Relaxed structures from a DFT study of these cases:
- a Se vacancy with added 2 F near the interface of amorphous HfO2 on monolayer WSe2
- a Se vacancy near the interface of amorphous HfO2 on monolayer WSe2

They can include metastable forms and reference structures, such as a clean host or a free molecule. Learned potentials proposed many of the starting structures, and made any amorphous part.

A periodic cell (F2H8Hf50O104Se31W16, charge -4), relaxed in r2SCAN+rVV10:
211
Lattice="13.1978 0 0 0 11.4296 0 0 0 20.1295" pbc="T T T"
Se 6.979 3.445 1.344
Se 7.008 9.155 1.311
Se 3.506 3.37 1.407
Se 8.6 6.315 1.448
Se 8.581 0.499 1.509
Se 5.293 0.572 1.469
Se 0.314 3.356 1.538
Se 10.286 3.374 1.471
Se 1.918 6.231 1.547
Se 11.898 6.24 1.516
Se 5.187 6.295 1.505
Se 0.324 9.108 1.528
Se 1.981 0.459 1.567
Se 11.92 0.51 1.587
Se 3.572 9.066 1.573
Se 10.257 9.102 1.556
W 5.261 2.582 2.942
W 8.578 2.484 3.084
W 3.528 5.196 3.144
W 6.939 5.3 3.055
W 10.241 5.281 3.134
W 8.465 8.227 3.15
W 5.461 8.304 3.121
W 6.89 10.826 3.122
W 1.998 2.408 3.187
W 11.866 2.433 3.208
W 0.298 5.262 3.204
W 1.881 8.097 3.226
W 11.92 8.129 3.212
W 3.693 10.961 3.169
W 10.227 11.009 3.198
W 0.354 10.961 3.259
F 5.292 0.002 4.418
Se 6.885 3.371 4.689
Se 5.261 6.281 4.683
Se 8.496 0.552 4.753
Se 3.704 3.276 4.807
Se 10.174 3.396 4.815
Se 8.545 6.246 4.759
Se 3.666 9.032 4.809
Se 10.194 9.083 4.838
Se 2.087 0.497 4.874
Se 11.863 0.526 4.883
Se 0.326 3.356 4.867
Se 1.958 6.174 4.861
Se 11.834 6.212 4.866
Se 0.319 9.079 4.942
Se 6.958 9.122 4.994
F 6.278 0.801 6.409
H 3.016 5.923 6.946
H 5.917 6.661 6.963
O 5.49 3.491 7.312
H 8.522 7.145 7.277
H 0.416 0.364 7.48
O 3.548 6.145 7.729
O 0.159 10.891 7.731
O 0.99 2.095 7.777
O 10.988 2.577 7.828
O 6.174 6.382 7.86
Hf 6.009 1.716 8.046
O 8.463 7.762 8.022
O 2.841 9.419 8.216
O 4.053 0.982 8.324
O 13.126 5.054 8.538
O 8.03 1.433 8.6
Hf 12.733 3.163 8.607
O 1.068 7.702 8.559
Hf 5.056 4.753 8.716
O 11.973 8.678 8.94
Hf 2.443 1.929 9.086
O 3.219 3.822 9.145
O 10.73 6.414 9.082
Hf 3.015 7.548 9.111
Hf 0.7 9.69 9.114
O 6.044 11.212 9.129
Hf 10.059 8.278 9.341
Hf 4.088 10.53 9.314
Hf 9.972 2.079 9.362
O 5.028 8.561 9.359
Hf 6.853 7.556 9.451
Hf 12.785 6.712 9.586
O 8.818 3.803 9.656
O 9.928 11.288 9.729
O 2.123 0 9.816
O 5.846 3.056 9.783
O 8.174 9.246 9.892
Hf 7.851 11.284 9.94
O 11.894 1.379 10.161
O 0.906 2.985 10.227
O 6.516 5.641 10.169
O 4.054 6.048 10.256
O 11.333 3.663 10.358
O 1.635 6.27 10.623
O 2.288 9.068 10.639
Hf 9.966 5.217 10.665
O 8.872 7.071 10.79
O 13.105 10.598 10.937
Hf 7.338 3.314 11.036
Hf 2.44 4.415 10.982
O 3.208 2.118 11.139
O 8.405 1.464 11.196
O 13.151 8.061 11.219
O 10.546 9.04 11.252
Hf 11.232 11.177 11.288
O 11.64 6.083 11.443
O 4.265 10.785 11.398
O 6.426 7.901 11.598
O 7.079 10.528 11.736
Hf 12.708 2.703 11.774
Hf 5.28 6.107 11.89
Hf 1.75 11.008 11.855
Hf 1.756 7.771 12.148
Hf 8.486 8.791 12.093
O 8.949 4.338 12.188
O 6.3 1.961 12.382
O 0.949 4.255 12.387
O 3.848 4.66 12.388
Hf 4.399 1.321 12.463
O 6.44 4.518 12.482
O 3.853 7.826 12.483
O 11.234 1.354 12.582
Hf 5.315 9.406 12.62
O 0.767 1.251 12.66
Hf 11.739 7.69 12.684
O 9.38 10.68 12.922
Hf 7.654 0.552 13.173
O 1.405 9.51 13.175
O 11.834 3.752 13.324
O 2.966 0.19 13.399
O 9.781 8.087 13.544
O 0.468 7.118 13.609
O 7.202 8.965 13.738
O 5.606 11.315 13.65
O 11.976 9.508 13.772
O 8.606 2.262 13.873
O 3.68 2.497 14.019
Hf 7.868 4.239 13.956
Hf 0.084 5.072 14.12
O 8.008 6.244 14.125
O 5.262 6.317 14.066
Hf 10.592 2.428 14.201
O 11.471 6.222 14.179
Hf 4.252 4.384 14.441
Hf 1.86 1.532 14.492
O 2.657 5.638 14.527
O 4.843 9.022 14.624
O 0.684 3.127 14.824
Hf 10.259 9.998 14.802
O 6.21 3.872 15.048
O 10.63 0.583 15.052
Hf 6.667 7.571 15.118
Hf 0.369 9.344 15.148
O 7.67 0.052 15.154
O 9.632 4.293 15.157
Hf 9.776 6.505 15.189
Hf 3.537 7.322 15.217
O 1.161 11.269 15.458
Hf 5.604 10.767 15.604
O 2.216 8.7 15.746
O 10.183 8.325 16.01
O 11.487 2.633 16.084
O 13.174 5.158 16.127
O 11.953 10.154 16.251
O 5.203 7.13 16.405
O 2.257 2.103 16.495
O 4.184 4.006 16.54
O 7.953 6.843 16.472
O 13.151 7.84 16.61
O 6.675 9.379 16.59
O 6.021 1.162 16.709
O 3.97 11.12 16.801
O 8.08 2.898 16.857
Hf 0.226 3.221 16.898
O 9.543 10.684 16.876
Hf 11.403 0.599 17.028
Hf 8.214 0.816 17.024
O 2.962 6.551 16.998
Hf 6.142 3.39 17.061
O 10.209 5.858 17.127
Hf 10.08 3.752 17.248
Hf 1.909 0.143 17.42
O 0.045 1.196 17.6
Hf 12.404 6.169 17.821
Hf 1.728 7.972 17.786
O 9.931 1.684 17.893
Hf 10.631 9.03 17.879
O 6.436 5.128 18.026
Hf 3.167 3.132 18.132
O 11.892 4.132 18.128
Hf 4.717 6.444 18.215
O 1.405 9.906 18.226
O 1.367 3.767 18.387
Hf 8.125 6.412 18.366
Hf 5.018 0.525 18.506
O 7.271 0.043 18.594
O 8.817 8.401 18.594
Hf 6.986 9.419 18.619
O 5.18 2.612 18.666
O 3.063 1.136 18.8
O 0.819 6.59 18.828
O 11.414 7.572 18.816
O 11.344 10.755 18.761
O 8.981 4.556 18.9
O 6.425 7.471 18.872
O 3.605 8.041 18.876
O 3.557 4.999 19.102
H 4.076 8.883 19.134
O 5.149 10.051 19.058
H 2.651 5.327 19.275
H 8.498 3.995 19.53
H 11.811 10.938 19.59

A periodic cell (F2H8Hf50O104Se31W16, charge -4), relaxed in r2SCAN+rVV10:
211
Lattice="13.1978 0 0 0 11.4296 0 0 0 20.1295" pbc="T T T"
Se 5.314 0.671 1.231
Se 8.703 0.703 1.333
Se 8.586 6.397 1.419
Se 6.975 9.259 1.401
Se 11.933 0.718 1.507
Se 6.808 3.509 1.511
Se 10.286 3.551 1.475
Se 5.215 6.414 1.504
Se 11.912 6.377 1.535
Se 0.324 9.249 1.546
Se 10.278 9.25 1.482
Se 1.96 0.661 1.598
Se 0.356 3.549 1.551
Se 3.63 3.512 1.606
Se 1.959 6.416 1.556
Se 3.539 9.414 1.621
W 6.976 11.254 2.893
W 8.605 2.55 3.053
W 6.943 5.496 3.113
W 10.21 5.452 3.143
W 8.589 8.304 3.093
W 5.287 8.377 3.095
W 10.248 11.184 3.112
W 3.81 0.003 3.195
W 5.167 2.257 3.173
W 1.952 2.582 3.249
W 11.88 2.602 3.194
W 0.336 5.442 3.231
W 3.597 5.503 3.202
W 1.931 8.295 3.239
W 11.874 8.289 3.187
W 0.259 11.129 3.227
Se 8.508 0.687 4.707
Se 6.88 3.457 4.691
Se 6.916 9.428 4.679
F 4.73 0.994 4.834
Se 10.157 3.535 4.792
Se 8.557 6.426 4.799
Se 5.307 6.481 4.762
Se 10.188 9.275 4.797
Se 3.687 9.399 4.799
Se 1.959 0.644 4.879
Se 11.819 0.699 4.867
Se 0.302 3.54 4.905
Se 3.645 3.56 4.855
Se 1.969 6.408 4.913
Se 11.831 6.384 4.859
Se 0.287 9.239 4.894
F 6.387 0.453 6.547
H 3.038 5.862 6.943
H 5.925 6.618 6.999
O 5.49 3.401 7.308
H 8.517 7.147 7.268
H 0.418 0.317 7.461
O 3.571 6.087 7.724
O 0.16 10.851 7.734
O 0.992 2.065 7.773
O 10.988 2.536 7.83
O 6.199 6.308 7.881
Hf 6.018 1.62 8.009
O 8.45 7.759 8.018
O 2.845 9.366 8.213
O 4.047 0.918 8.3
O 13.12 5.016 8.54
O 8.041 1.378 8.603
Hf 12.733 3.125 8.606
O 1.068 7.657 8.556
Hf 5.07 4.674 8.718
O 11.972 8.641 8.939
Hf 2.45 1.882 9.073
O 3.225 3.774 9.143
O 10.72 6.384 9.078
Hf 3.021 7.495 9.1
Hf 0.704 9.646 9.113
O 6.025 11.201 9.212
Hf 10.054 8.251 9.344
Hf 4.083 10.481 9.323
Hf 9.971 2.033 9.363
O 5.04 8.514 9.353
Hf 6.861 7.501 9.468
Hf 12.778 6.676 9.581
O 8.817 3.756 9.657
O 9.935 11.239 9.741
O 5.855 2.979 9.769
O 2.127 11.386 9.813
O 8.167 9.21 9.908
Hf 7.853 11.251 9.961
O 11.891 1.339 10.172
O 0.908 2.938 10.225
O 6.529 5.571 10.19
O 4.071 6.004 10.242
O 11.332 3.626 10.358
O 1.646 6.228 10.614
O 2.293 9.022 10.634
Hf 9.96 5.176 10.656
O 8.86 7.033 10.78
O 13.111 10.555 10.937
Hf 7.327 3.278 11.034
Hf 2.433 4.37 10.975
O 3.216 2.071 11.131
O 8.412 1.429 11.205
O 13.155 8.016 11.214
O 10.546 8.993 11.256
Hf 11.238 11.133 11.299
O 11.631 6.047 11.438
O 4.251 10.732 11.413
O 6.425 7.856 11.607
Hf 12.703 2.662 11.773
O 7.082 10.484 11.758
Hf 5.276 6.066 11.89
Hf 1.759 10.966 11.854
Hf 1.761 7.726 12.142
Hf 8.483 8.753 12.102
O 8.932 4.316 12.184
O 6.304 1.916 12.383
O 0.941 4.219 12.382
O 3.827 4.639 12.387
Hf 4.402 1.279 12.461
O 6.413 4.467 12.499
O 3.856 7.786 12.481
O 0.773 1.213 12.649
O 11.244 1.31 12.598
Hf 5.316 9.365 12.631
Hf 11.738 7.65 12.68
O 9.385 10.642 12.923
Hf 7.658 0.514 13.185
O 1.414 9.466 13.174
O 11.819 3.721 13.314
O 2.966 0.155 13.402
O 9.783 8.051 13.55
O 0.468 7.077 13.603
O 5.608 11.279 13.662
O 7.202 8.922 13.752
O 11.979 9.478 13.751
O 8.603 2.231 13.876
O 3.68 2.467 14.008
Hf 7.867 4.207 13.954
Hf 0.07 5.034 14.113
O 8.002 6.211 14.136
O 5.259 6.286 14.076
Hf 10.588 2.395 14.206
O 11.465 6.19 14.181
Hf 4.258 4.354 14.431
Hf 1.858 1.504 14.478
O 2.662 5.607 14.542
O 4.842 8.984 14.635
O 0.665 3.088 14.813
Hf 10.275 9.962 14.801
O 10.598 0.553 15.068
O 6.214 3.839 15.052
Hf 6.66 7.534 15.131
Hf 0.374 9.311 15.137
O 7.681 0.008 15.168
O 9.627 4.261 15.162
Hf 9.771 6.472 15.195
Hf 3.531 7.29 15.234
O 1.162 11.239 15.445
Hf 5.604 10.734 15.614
O 2.219 8.68 15.764
O 10.172 8.298 16.018
O 11.479 2.602 16.087
O 13.166 5.125 16.119
O 11.955 10.127 16.217
O 5.194 7.103 16.424
O 2.252 2.079 16.477
O 4.182 3.995 16.527
O 7.95 6.816 16.487
O 13.157 7.809 16.604
O 6.668 9.345 16.613
O 6.026 1.136 16.71
O 3.961 11.094 16.783
O 8.081 2.868 16.873
Hf 0.218 3.189 16.891
O 9.559 10.663 16.925
Hf 11.403 0.564 17.033
Hf 8.216 0.786 17.034
O 2.951 6.534 17.025
Hf 6.145 3.375 17.06
O 10.209 5.824 17.129
Hf 10.076 3.722 17.257
Hf 1.921 0.112 17.399
O 0.05 1.162 17.587
Hf 12.398 6.141 17.809
Hf 1.712 7.954 17.806
O 9.937 1.653 17.905
Hf 10.593 9.001 17.89
O 6.42 5.111 18.034
Hf 3.161 3.113 18.099
O 11.89 4.103 18.128
Hf 4.695 6.419 18.232
O 1.379 9.895 18.239
O 1.365 3.753 18.369
Hf 8.103 6.388 18.385
Hf 5.018 0.523 18.506
O 7.27 0.007 18.598
O 5.162 2.61 18.644
O 8.79 8.382 18.624
Hf 6.947 9.391 18.639
O 3.057 1.125 18.779
O 0.797 6.571 18.837
O 11.403 7.543 18.804
O 11.425 10.697 18.764
O 8.957 4.53 18.907
O 6.403 7.442 18.901
O 3.572 7.995 18.947
O 5.12 10.033 19.041
O 3.564 4.951 19.131
H 4.032 8.837 19.208
H 2.665 5.278 19.334
H 12.212 10.664 19.324
H 8.482 3.967 19.54

A periodic cell (F2H8Hf50O104Se31W16, charge -3, net moment 1 μB), relaxed in r2SCAN+rVV10:
211
Lattice="13.1978 0 0 0 11.4296 0 0 0 20.1295" pbc="T T T"
Se 7.01 3.477 1.335
Se 5.203 0.582 1.413
Se 8.698 0.586 1.371
Se 8.601 6.349 1.423
Se 1.933 0.518 1.527
Se 0.36 3.399 1.538
Se 3.575 3.382 1.47
Se 10.332 3.444 1.468
Se 1.948 6.256 1.542
Se 5.221 6.267 1.455
Se 11.918 6.286 1.517
Se 0.307 9.133 1.544
Se 3.517 9.115 1.509
Se 10.259 9.17 1.514
Se 6.922 9.281 1.522
Se 11.924 0.575 1.556
W 5.393 2.511 2.953
W 8.641 2.476 3.056
W 3.616 5.281 3.144
W 6.957 5.341 3.058
W 10.235 5.355 3.127
W 5.196 8.181 3.104
W 8.586 8.213 3.115
W 7.001 11.362 3.054
W 2 2.406 3.204
W 11.904 2.481 3.2
W 0.323 5.302 3.203
W 1.943 8.15 3.21
W 11.868 8.183 3.196
W 0.34 11.028 3.241
W 3.56 10.951 3.161
W 10.227 11.082 3.169
F 5.087 0.035 4.394
Se 6.969 3.39 4.695
Se 5.304 6.267 4.737
Se 6.881 9.315 4.662
Se 8.582 0.66 4.832
Se 3.77 3.295 4.756
Se 10.204 3.453 4.79
Se 8.546 6.303 4.768
Se 3.612 9.078 4.846
Se 10.182 9.158 4.83
Se 2.031 0.526 4.897
Se 11.862 0.575 4.873
Se 0.354 3.402 4.874
Se 1.986 6.217 4.851
Se 11.849 6.267 4.852
Se 0.305 9.107 4.893
F 6.255 0.782 6.383
H 2.981 5.864 6.994
H 5.9 6.668 7.008
O 5.496 3.479 7.307
H 8.514 7.137 7.297
H 0.417 0.353 7.496
O 3.562 6.133 7.722
O 0.168 10.869 7.716
O 0.985 2.086 7.779
O 10.989 2.558 7.83
O 6.182 6.362 7.886
Hf 6.011 1.694 8.033
O 8.449 7.779 8.02
O 2.852 9.403 8.21
O 4.05 0.97 8.321
O 13.117 5.043 8.526
O 8.03 1.407 8.589
Hf 12.727 3.153 8.618
O 1.069 7.689 8.557
Hf 5.06 4.727 8.731
O 11.971 8.666 8.937
Hf 2.442 1.914 9.091
O 3.216 3.811 9.147
O 10.718 6.409 9.078
Hf 3.02 7.536 9.115
Hf 0.698 9.674 9.114
O 6.043 11.199 9.124
Hf 10.053 8.274 9.347
Hf 4.091 10.516 9.318
Hf 9.965 2.059 9.363
O 5.034 8.547 9.367
Hf 6.857 7.539 9.477
Hf 12.778 6.701 9.581
O 8.813 3.783 9.656
O 9.923 11.265 9.737
O 5.846 3.029 9.778
O 2.123 11.413 9.813
O 8.166 9.235 9.907
Hf 7.846 11.273 9.95
O 11.878 1.365 10.18
O 0.9 2.969 10.233
O 6.521 5.612 10.192
O 4.06 6.043 10.257
O 11.33 3.653 10.359
O 1.634 6.255 10.619
O 2.291 9.049 10.636
Hf 9.956 5.203 10.657
O 8.859 7.06 10.784
O 13.103 10.584 10.933
Hf 7.331 3.302 11.041
Hf 2.43 4.4 10.986
O 3.208 2.104 11.14
O 8.407 1.455 11.195
O 13.15 8.044 11.215
O 10.542 9.021 11.256
Hf 11.229 11.158 11.301
O 11.63 6.071 11.437
O 4.267 10.771 11.403
O 6.422 7.888 11.617
O 7.075 10.516 11.749
Hf 12.697 2.688 11.783
Hf 5.274 6.092 11.899
Hf 1.749 10.997 11.852
Hf 1.754 7.755 12.147
Hf 8.482 8.78 12.104
O 8.93 4.339 12.185
O 6.302 1.937 12.38
O 0.939 4.244 12.391
O 3.832 4.658 12.392
Hf 4.4 1.306 12.464
O 6.414 4.491 12.501
O 3.848 7.818 12.502
O 11.243 1.327 12.612
Hf 5.313 9.397 12.633
O 0.769 1.239 12.656
Hf 11.735 7.673 12.679
O 9.379 10.667 12.924
Hf 7.654 0.536 13.189
O 1.403 9.497 13.172
O 11.821 3.739 13.33
O 2.965 0.175 13.399
O 9.78 8.071 13.548
O 0.465 7.112 13.615
O 11.969 9.507 13.744
O 5.609 11.305 13.668
O 7.204 8.959 13.759
O 8.596 2.254 13.871
O 3.679 2.486 14.018
Hf 7.861 4.228 13.957
Hf 0.076 5.057 14.122
O 8.001 6.233 14.136
O 5.261 6.306 14.076
Hf 10.581 2.413 14.213
O 11.467 6.21 14.181
Hf 4.255 4.372 14.44
Hf 1.858 1.522 14.483
O 2.66 5.625 14.537
O 4.851 9.008 14.644
O 0.674 3.111 14.825
Hf 10.272 9.985 14.799
O 10.558 0.577 15.092
O 6.214 3.859 15.065
Hf 6.662 7.555 15.123
Hf 0.368 9.331 15.126
O 7.68 0.028 15.181
O 9.622 4.278 15.167
Hf 9.774 6.492 15.19
Hf 3.53 7.313 15.22
O 1.166 11.254 15.451
Hf 5.614 10.75 15.621
O 2.212 8.7 15.758
O 10.163 8.322 16.015
O 11.482 2.615 16.095
O 13.172 5.144 16.131
O 11.948 10.152 16.206
O 5.196 7.12 16.413
O 2.255 2.088 16.491
O 4.184 4.003 16.543
O 7.95 6.843 16.486
O 13.143 7.837 16.611
O 6.022 1.151 16.724
O 6.664 9.377 16.656
O 3.974 11.101 16.815
O 8.082 2.879 16.89
Hf 0.218 3.205 16.898
Hf 11.394 0.579 17.046
O 2.947 6.545 17.004
O 9.555 10.678 16.97
Hf 8.213 0.798 17.056
Hf 6.142 3.378 17.069
O 10.217 5.849 17.123
Hf 10.08 3.742 17.256
Hf 1.911 0.126 17.406
O 0.048 1.173 17.597
Hf 12.398 6.16 17.816
Hf 1.714 7.973 17.787
O 9.937 1.672 17.927
Hf 10.597 9.007 17.885
O 6.425 5.12 18.039
Hf 3.159 3.119 18.116
O 11.891 4.124 18.136
Hf 4.696 6.427 18.209
O 1.371 9.91 18.257
O 1.36 3.75 18.389
Hf 8.102 6.409 18.373
Hf 5.009 0.521 18.509
O 7.25 0.035 18.631
O 8.792 8.397 18.649
O 5.167 2.606 18.674
Hf 6.952 9.408 18.678
O 3.051 1.129 18.796
O 0.812 6.587 18.833
O 11.403 7.556 18.825
O 11.464 10.686 18.769
O 8.978 4.562 18.906
O 6.401 7.457 18.909
O 3.597 8.033 18.88
O 3.536 4.984 19.111
H 4.08 8.88 19.11
O 5.119 10.049 19.104
H 2.621 5.308 19.24
H 12.316 10.604 19.221
H 8.488 3.986 19.514

A periodic cell (F2H8Hf50O104Se31W16, charge -3, net moment 1 μB), relaxed in r2SCAN+rVV10:
211
Lattice="13.1978 0 0 0 11.4296 0 0 0 20.1295" pbc="T T T"
Se 6.992 3.477 1.346
Se 7.034 9.147 1.305
Se 3.507 3.389 1.404
Se 1.968 0.492 1.542
Se 8.57 0.526 1.503
Se 5.306 0.612 1.472
Se 10.287 3.398 1.492
Se 1.929 6.267 1.55
Se 5.205 6.325 1.514
Se 8.611 6.331 1.47
Se 11.904 6.254 1.529
Se 0.317 9.127 1.545
Se 3.573 9.113 1.534
Se 10.263 9.137 1.539
Se 11.902 0.549 1.552
Se 0.322 3.381 1.553
W 5.277 2.663 2.978
W 8.565 2.51 3.1
W 3.543 5.224 3.145
W 6.95 5.319 3.074
W 5.428 8.35 3.112
W 6.888 10.818 3.096
W 3.666 10.998 3.144
W 2.007 2.409 3.194
W 11.872 2.441 3.213
W 0.309 5.296 3.214
W 10.246 5.308 3.153
W 1.929 8.147 3.217
W 11.894 8.148 3.212
W 8.501 8.248 3.154
W 0.336 11.012 3.241
W 10.235 11.04 3.185
F 5.285 0.194 4.301
Se 8.482 0.556 4.738
Se 6.912 3.416 4.728
Se 5.266 6.322 4.681
Se 3.685 3.325 4.825
Se 10.184 3.409 4.825
Se 8.548 6.278 4.77
Se 3.676 9.102 4.823
Se 10.201 9.128 4.845
Se 2.073 0.511 4.869
Se 11.857 0.548 4.889
Se 0.337 3.379 4.866
Se 1.973 6.229 4.853
Se 11.847 6.241 4.879
Se 0.321 9.11 4.909
Se 6.95 9.144 4.98
F 6.237 0.804 6.383
H 2.966 5.907 6.972
H 5.886 6.649 6.972
O 5.455 3.481 7.305
H 8.497 7.125 7.275
H 0.388 0.388 7.506
O 3.529 6.148 7.725
O 0.138 10.905 7.731
O 0.965 2.118 7.788
O 11.003 2.54 7.856
O 6.155 6.359 7.861
Hf 5.993 1.705 8.041
O 8.432 7.763 8.002
O 2.823 9.427 8.211
O 4.03 0.985 8.322
O 13.115 5.084 8.515
O 8.02 1.412 8.585
Hf 12.72 3.203 8.63
O 1.049 7.717 8.562
Hf 5.03 4.738 8.723
O 11.952 8.687 8.932
Hf 2.423 1.934 9.092
O 10.705 6.429 9.057
Hf 3 7.556 9.111
Hf 0.675 9.702 9.12
O 6.027 11.208 9.113
O 3.187 3.829 9.158
Hf 10.03 8.294 9.321
O 5.008 8.559 9.345
Hf 4.074 10.53 9.311
Hf 9.958 2.053 9.381
Hf 6.833 7.539 9.447
O 8.806 3.784 9.639
Hf 12.755 6.733 9.579
O 2.099 0.004 9.812
O 5.828 3.04 9.768
O 9.914 11.25 9.755
O 8.137 9.236 9.873
Hf 7.837 11.273 9.932
O 6.497 5.613 10.175
O 4.039 6.058 10.249
O 11.803 1.374 10.291
O 0.869 2.975 10.251
O 11.331 3.68 10.358
Hf 9.941 5.22 10.63
O 1.616 6.283 10.629
O 2.268 9.08 10.641
O 8.824 7.065 10.752
O 13.081 10.611 10.949
Hf 7.32 3.313 11.024
Hf 2.398 4.423 10.995
O 3.184 2.109 11.141
O 8.415 1.463 11.184
O 13.128 8.071 11.216
O 10.51 9.013 11.236
O 11.601 6.101 11.423
O 4.261 10.785 11.393
Hf 11.193 11.139 11.366
O 6.393 7.894 11.586
O 7.072 10.52 11.73
Hf 12.667 2.694 11.819
Hf 1.729 11.037 11.844
Hf 5.253 6.101 11.886
Hf 1.729 7.785 12.144
Hf 8.453 8.765 12.076
O 8.912 4.361 12.156
O 6.293 1.934 12.336
Hf 4.393 1.314 12.449
O 0.908 4.28 12.398
O 3.801 4.681 12.395
O 6.387 4.489 12.488
O 3.823 7.835 12.48
Hf 5.288 9.397 12.622
O 0.773 1.277 12.675
O 11.268 1.287 12.744
Hf 11.705 7.695 12.672
O 9.382 10.691 12.897
Hf 7.649 0.548 13.154
O 1.372 9.54 13.175
O 2.961 0.192 13.394
O 11.812 3.748 13.363
O 9.75 8.069 13.512
O 0.449 7.156 13.634
O 7.159 8.948 13.722
O 11.909 9.569 13.683
O 5.612 11.318 13.655
O 8.557 2.277 13.842
Hf 7.854 4.255 13.931
O 3.693 2.501 14.009
Hf 0.069 5.088 14.141
O 5.239 6.324 14.058
O 7.994 6.255 14.093
O 11.463 6.226 14.167
Hf 10.543 2.44 14.252
Hf 4.266 4.388 14.442
Hf 1.879 1.553 14.485
O 2.657 5.63 14.568
O 4.801 9.022 14.638
O 0.712 3.163 14.844
Hf 10.216 10.064 14.799
O 6.226 3.898 15.06
O 9.618 4.291 15.144
Hf 6.657 7.554 15.111
Hf 0.334 9.411 15.071
O 7.731 11.36 15.131
Hf 9.765 6.513 15.162
Hf 3.506 7.316 15.245
O 10.264 0.679 15.28
O 1.203 11.266 15.452
Hf 5.64 10.74 15.592
O 2.083 8.634 15.764
O 10.157 8.368 15.94
O 11.517 2.626 16.095
O 11.926 10.312 16.057
O 13.173 5.208 16.162
O 7.963 6.807 16.444
O 5.195 7.101 16.399
O 2.282 2.101 16.496
O 4.209 3.989 16.535
O 6.07 1.151 16.647
O 6.709 9.333 16.568
O 12.914 8.024 16.789
O 4.007 11.092 16.807
Hf 8.307 0.808 16.946
O 8.129 2.887 16.855
Hf 0.254 3.234 16.903
O 2.95 6.594 17.048
Hf 11.408 0.603 17.133
Hf 6.187 3.407 17.063
O 10.25 5.859 17.089
O 9.61 10.63 17.137
Hf 10.102 3.754 17.255
Hf 1.96 0.159 17.412
O 0.085 1.209 17.605
Hf 1.698 8.024 17.813
Hf 10.819 8.93 17.789
Hf 12.39 6.133 17.906
O 9.97 1.71 17.979
O 6.444 5.141 18.039
Hf 3.212 3.136 18.125
O 11.909 4.111 18.164
Hf 4.743 6.498 18.235
Hf 8.164 6.434 18.347
O 1.382 9.964 18.293
O 1.413 3.793 18.377
O 7.315 0.074 18.53
Hf 5.089 0.517 18.463
O 8.9 8.363 18.548
Hf 7.127 9.448 18.564
O 5.231 2.603 18.651
O 11.697 10.589 18.713
O 3.119 1.137 18.788
O 3.617 8.126 18.849
O 9.015 4.577 18.899
O 0.83 6.628 18.854
O 6.474 7.511 18.855
O 11.328 7.455 18.923
H 12.611 10.487 19.031
O 3.611 5.011 19.104
H 4.13 8.954 19.088
O 5.263 10.063 19.06
H 2.695 5.329 19.241
H 8.528 4.005 19.514
